Relaxed structures: F-43m BN(100) on Pm-3m SrTiO3(100)

10 cells of BN(100) on 4 of SrTiO3(100), with [02-1] along [010]; the film is strained by −3.3% and −3.3% in the plane and +1.5% along its normal. The learned potential PET-MAD placed the film on the substrate, for up to three pairs of terminations. DFT then relaxed up to 6 Å on each side of the interface, with the rest of the substrate held and the rest of the film rigid, and the same atoms of each slab alone.

The interface (80 B, 80 N, 60 O, 20 Sr and 20 Ti atoms), relaxed in r2SCAN+rVV10:
260
Lattice="7.804 0 0 0 7.804 0 0 0 46.08" pbc="T T F"
O 1.948 1.948 6.612
O 5.85 1.948 6.612
O 1.948 5.85 6.612
O 5.85 5.85 6.612
Sr 0.004 0.002 6.821
Sr 3.906 0.002 6.821
Sr 0.004 3.904 6.821
Sr 3.906 3.904 6.821
Ti 1.952 1.952 8.512
Ti 5.854 1.952 8.512
Ti 1.952 5.854 8.512
Ti 5.854 5.854 8.512
O 3.901 1.949 8.558
O 7.803 1.949 8.558
O 1.95 3.9 8.557
O 5.852 3.9 8.557
O 3.901 5.851 8.558
O 7.803 5.851 8.558
O 1.95 7.802 8.557
O 5.852 7.802 8.557
O 1.95 1.949 10.524
O 5.852 1.949 10.524
O 1.95 5.851 10.524
O 5.852 5.851 10.524
Sr 0.002 0.001 10.566
Sr 3.904 0.001 10.566
Sr 0.002 3.903 10.566
Sr 3.904 3.903 10.566
O 1.951 0 12.459
O 5.853 0 12.459
O 0 1.951 12.459
Ti 1.951 1.951 12.459
O 3.902 1.951 12.459
Ti 5.853 1.951 12.459
O 1.951 3.902 12.459
O 5.853 3.902 12.459
O 0 5.853 12.459
Ti 1.951 5.853 12.459
O 3.902 5.853 12.459
Ti 5.853 5.853 12.459
Sr 0 0 14.41
Sr 3.902 0 14.41
O 1.951 1.951 14.41
O 5.853 1.951 14.41
Sr 0 3.902 14.41
Sr 3.902 3.902 14.41
O 1.951 5.853 14.41
O 5.853 5.853 14.41
O 1.951 0 16.361
O 5.853 0 16.361
O 0 1.951 16.361
Ti 1.951 1.951 16.361
O 3.902 1.951 16.361
Ti 5.853 1.951 16.361
O 1.951 3.902 16.361
O 5.853 3.902 16.361
O 0 5.853 16.361
Ti 1.951 5.853 16.361
O 3.902 5.853 16.361
Ti 5.853 5.853 16.361
Sr 0 0 18.312
Sr 3.902 0 18.312
O 1.951 1.951 18.312
O 5.853 1.951 18.312
Sr 0 3.902 18.312
Sr 3.902 3.902 18.312
O 1.951 5.853 18.312
O 5.853 5.853 18.312
O 1.938 0.003 20.207
Ti 1.953 1.923 20.196
O 3.92 1.916 20.233
O 7.766 5.824 20.223
Ti 5.851 5.865 20.236
O 5.883 0.004 20.254
O 0.044 1.969 20.33
O 1.974 3.863 20.307
O 5.835 3.926 20.28
Ti 1.916 5.872 20.333
O 3.895 5.867 20.262
Ti 5.865 1.923 20.364
Sr 3.928 3.888 22.009
Sr 7.76 3.983 22.033
Sr 3.906 7.699 22.045
O 5.885 1.985 22.249
O 1.807 5.9 22.169
O 2.215 1.753 22.265
O 5.787 5.995 22.284
Sr 7.731 7.745 22.395
O 1.575 3.689 23.86
O 3.715 5.362 23.917
O 6.245 4.108 23.991
Ti 2.336 1.824 24.066
O 5.458 0.072 24.263
O 0.299 1.615 24.302
O 3.981 2.801 24.344
Ti 5.348 5.97 24.251
O 7.764 6.069 24.294
O 2.618 7.793 24.275
Ti 6.121 2.545 24.641
Ti 1.836 5.21 24.591
B 3.973 3.587 25.512
B 7.39 5.616 25.535
B 5.502 0.435 25.623
B 0.628 2.042 25.586
B 2.599 7.308 25.589
N 1.933 1.921 26.171
N 2.89 4.233 26.178
N 6.099 5.756 26.168
N 3.68 6.587 26.203
N 6.727 0.34 26.324
N 4.43 1.097 26.281
N 7.429 2.689 26.295
N 5.172 3.426 26.257
N 0.597 5.004 26.288
N 1.379 7.331 26.306
B 2.409 3.058 27.117
B 5.627 4.612 27.126
B 3.297 5.412 27.12
B 1.662 0.71 27.168
B 7.083 1.47 27.227
B 4.787 2.229 27.194
B 0.123 3.849 27.172
B 0.987 6.201 27.2
B 6.411 6.964 27.177
B 4.044 7.742 27.19
N 4.449 5.008 28.049
N 2.864 0.346 28.094
N 0.504 1.108 28.098
N 5.956 1.898 28.132
N 3.606 2.666 28.062
N 1.29 3.447 28.078
N 6.767 4.238 28.082
N 2.125 5.772 28.095
N 7.572 6.565 28.094
N 5.209 7.319 28.101
B 5.588 0.708 29.016
B 3.245 1.501 29.002
B 0.909 2.275 29.003
B 6.369 3.062 29.011
B 4.029 3.839 28.98
B 1.702 4.618 29
B 7.159 5.402 29.003
B 4.818 6.168 29
B 2.482 6.959 29.003
B 0.132 7.738 29.008
N 6.765 0.325 29.917
N 4.423 1.105 29.917
N 2.082 1.886 29.917
N 7.545 2.666 29.917
N 5.204 3.447 29.917
N 2.863 4.227 29.917
N 0.521 5.007 29.917
N 5.984 5.788 29.917
N 3.643 6.568 29.917
N 1.302 7.348 29.917
B 1.692 0.715 30.833
B 7.155 1.496 30.833
B 4.814 2.276 30.833
B 2.473 3.056 30.833
B 0.131 3.837 30.833
B 5.594 4.617 30.833
B 3.253 5.397 30.833
B 0.912 6.178 30.833
B 6.375 6.958 30.833
B 4.033 7.739 30.833
N 2.863 0.325 31.75
N 0.521 1.105 31.75
N 5.984 1.886 31.75
N 3.643 2.666 31.75
N 1.302 3.447 31.75
N 6.765 4.227 31.75
N 4.423 5.007 31.75
N 2.082 5.788 31.75
N 7.545 6.568 31.75
N 5.204 7.348 31.75
B 5.594 0.715 32.666
B 3.253 1.496 32.666
B 0.912 2.276 32.666
B 6.375 3.056 32.666
B 4.033 3.837 32.666
B 1.692 4.617 32.666
B 7.155 5.397 32.666
B 4.814 6.178 32.666
B 2.473 6.958 32.666
B 0.131 7.739 32.666
N 6.765 0.325 33.583
N 4.423 1.105 33.583
N 2.082 1.886 33.583
N 7.545 2.666 33.583
N 5.204 3.447 33.583
N 2.863 4.227 33.583
N 0.521 5.007 33.583
N 5.984 5.788 33.583
N 3.643 6.568 33.583
N 1.302 7.348 33.583
B 1.692 0.715 34.499
B 7.155 1.496 34.499
B 4.814 2.276 34.499
B 2.473 3.056 34.499
B 0.131 3.837 34.499
B 5.594 4.617 34.499
B 3.253 5.397 34.499
B 0.912 6.178 34.499
B 6.375 6.958 34.499
B 4.033 7.739 34.499
N 2.863 0.325 35.415
N 0.521 1.105 35.415
N 5.984 1.886 35.415
N 3.643 2.666 35.415
N 1.302 3.447 35.415
N 6.765 4.227 35.415
N 4.423 5.007 35.415
N 2.082 5.788 35.415
N 7.545 6.568 35.415
N 5.204 7.348 35.415
B 5.595 0.715 36.32
B 3.253 1.496 36.32
B 0.913 2.276 36.32
B 6.375 3.057 36.32
B 4.034 3.837 36.32
B 1.693 4.617 36.32
B 7.156 5.398 36.32
B 4.814 6.178 36.32
B 2.473 6.958 36.32
B 0.132 7.739 36.32
N 6.758 0.328 37.24
N 4.431 1.102 37.239
N 2.075 1.888 37.24
N 7.553 2.663 37.239
N 5.197 3.449 37.24
N 2.87 4.224 37.239
N 0.514 5.01 37.24
N 5.992 5.785 37.239
N 3.636 6.571 37.24
N 1.31 7.346 37.239
B 1.693 0.715 38.158
B 7.156 1.496 38.158
B 4.814 2.276 38.158
B 2.474 3.057 38.158
B 0.132 3.836 38.158
B 5.595 4.618 38.158
B 3.254 5.397 38.158
B 0.913 6.178 38.158
B 6.375 6.958 38.158
B 4.035 7.739 38.158
N 2.858 0.308 39.083
N 0.527 1.123 39.08
N 5.98 1.869 39.083
N 3.648 2.683 39.08
N 1.297 3.43 39.083
N 6.77 4.244 39.08
N 4.419 4.991 39.083
N 2.088 5.805 39.08
N 7.54 6.552 39.083
N 5.209 7.366 39.08
B 3.251 1.497 39.489
B 6.373 3.058 39.489
B 1.69 4.619 39.489
B 4.812 6.18 39.489
B 0.13 7.74 39.489

The strained slab of F-43m BN(100) alone (80 B and 80 N atoms), relaxed in r2SCAN+rVV10:
160
Lattice="7.804 0 0 0 7.804 0 0 0 26.88" pbc="T T F"
B 5.58 0.715 6.588
B 0.9 2.276 6.584
B 4.023 3.839 6.586
B 7.142 5.394 6.59
B 2.459 6.955 6.585
N 6.761 0.321 7.024
N 4.403 1.108 7.024
N 2.081 1.881 7.022
N 7.527 2.666 7.025
N 5.202 3.441 7.023
N 2.843 4.228 7.023
N 0.52 5.003 7.021
N 5.963 5.788 7.022
N 3.64 6.564 7.022
N 1.28 7.349 7.022
B 1.679 0.714 7.94
B 7.144 1.493 7.944
B 4.803 2.275 7.944
B 2.461 3.055 7.943
B 0.123 3.836 7.942
B 5.581 4.616 7.942
B 3.242 5.397 7.942
B 0.898 6.176 7.942
B 6.36 6.956 7.942
B 4.02 7.737 7.942
N 2.851 0.332 8.865
N 0.508 1.095 8.868
N 5.976 1.892 8.866
N 3.628 2.656 8.867
N 1.295 3.452 8.869
N 6.752 4.218 8.863
N 4.413 5.013 8.868
N 2.067 5.781 8.865
N 7.533 6.573 8.867
N 5.188 7.342 8.867
B 5.583 0.715 9.78
B 3.24 1.493 9.782
B 0.9 2.275 9.781
B 6.362 3.056 9.781
B 4.021 3.834 9.78
B 1.68 4.618 9.782
B 7.143 5.394 9.781
B 4.802 6.178 9.782
B 2.462 6.958 9.781
B 0.118 7.736 9.782
N 6.753 0.325 10.694
N 4.412 1.105 10.694
N 2.071 1.885 10.694
N 7.533 2.666 10.694
N 5.192 3.446 10.694
N 2.851 4.226 10.694
N 0.51 5.007 10.694
N 5.973 5.787 10.694
N 3.631 6.568 10.694
N 1.29 7.348 10.694
B 1.68 0.715 11.611
B 7.143 1.495 11.611
B 4.802 2.276 11.611
B 2.461 3.056 11.611
B 0.12 3.836 11.611
B 5.582 4.617 11.611
B 3.241 5.397 11.611
B 0.9 6.177 11.611
B 6.363 6.958 11.611
B 4.022 7.738 11.611
N 2.851 0.325 12.527
N 0.51 1.105 12.527
N 5.973 1.885 12.527
N 3.631 2.666 12.527
N 1.29 3.446 12.527
N 6.753 4.226 12.527
N 4.412 5.007 12.527
N 2.071 5.787 12.527
N 7.533 6.568 12.527
N 5.192 7.348 12.527
B 5.582 0.715 13.444
B 3.241 1.495 13.444
B 0.9 2.276 13.444
B 6.363 3.056 13.444
B 4.022 3.836 13.444
B 1.68 4.617 13.444
B 7.143 5.397 13.444
B 4.802 6.177 13.444
B 2.461 6.958 13.444
B 0.12 7.738 13.444
N 6.753 0.325 14.36
N 4.412 1.105 14.36
N 2.071 1.885 14.36
N 7.533 2.666 14.36
N 5.192 3.446 14.36
N 2.851 4.226 14.36
N 0.51 5.007 14.36
N 5.973 5.787 14.36
N 3.631 6.568 14.36
N 1.29 7.348 14.36
B 1.68 0.715 15.276
B 7.143 1.495 15.276
B 4.802 2.276 15.276
B 2.461 3.056 15.276
B 0.12 3.836 15.276
B 5.582 4.617 15.276
B 3.241 5.397 15.276
B 0.9 6.177 15.276
B 6.363 6.958 15.276
B 4.022 7.738 15.276
N 2.851 0.325 16.193
N 0.51 1.105 16.193
N 5.973 1.885 16.193
N 3.631 2.666 16.193
N 1.29 3.446 16.193
N 6.753 4.226 16.193
N 4.412 5.007 16.193
N 2.071 5.787 16.193
N 7.533 6.568 16.193
N 5.192 7.348 16.193
B 5.583 0.715 17.097
B 3.242 1.495 17.098
B 0.901 2.276 17.097
B 6.363 3.056 17.098
B 4.022 3.836 17.097
B 1.681 4.617 17.098
B 7.144 5.397 17.097
B 4.803 6.178 17.098
B 2.462 6.958 17.097
B 0.12 7.738 17.098
N 6.746 0.327 18.017
N 4.42 1.102 18.017
N 2.063 1.888 18.017
N 7.541 2.663 18.017
N 5.185 3.449 18.017
N 2.859 4.223 18.017
N 0.503 5.01 18.017
N 5.98 5.784 18.017
N 3.624 6.57 18.017
N 1.298 7.345 18.017
B 1.681 0.714 18.936
B 7.144 1.496 18.935
B 4.803 2.275 18.936
B 2.462 3.057 18.935
B 0.12 3.836 18.936
B 5.584 4.617 18.935
B 3.242 5.397 18.936
B 0.901 6.178 18.935
B 6.364 6.957 18.936
B 4.023 7.739 18.935
N 2.846 0.308 19.86
N 0.515 1.122 19.857
N 5.968 1.869 19.86
N 3.637 2.683 19.857
N 1.286 3.43 19.86
N 6.758 4.244 19.857
N 4.407 4.99 19.86
N 2.076 5.804 19.857
N 7.529 6.551 19.86
N 5.197 7.365 19.857
B 3.24 1.497 20.266
B 6.361 3.058 20.266
B 1.679 4.618 20.266
B 4.8 6.179 20.266
B 0.118 7.74 20.266
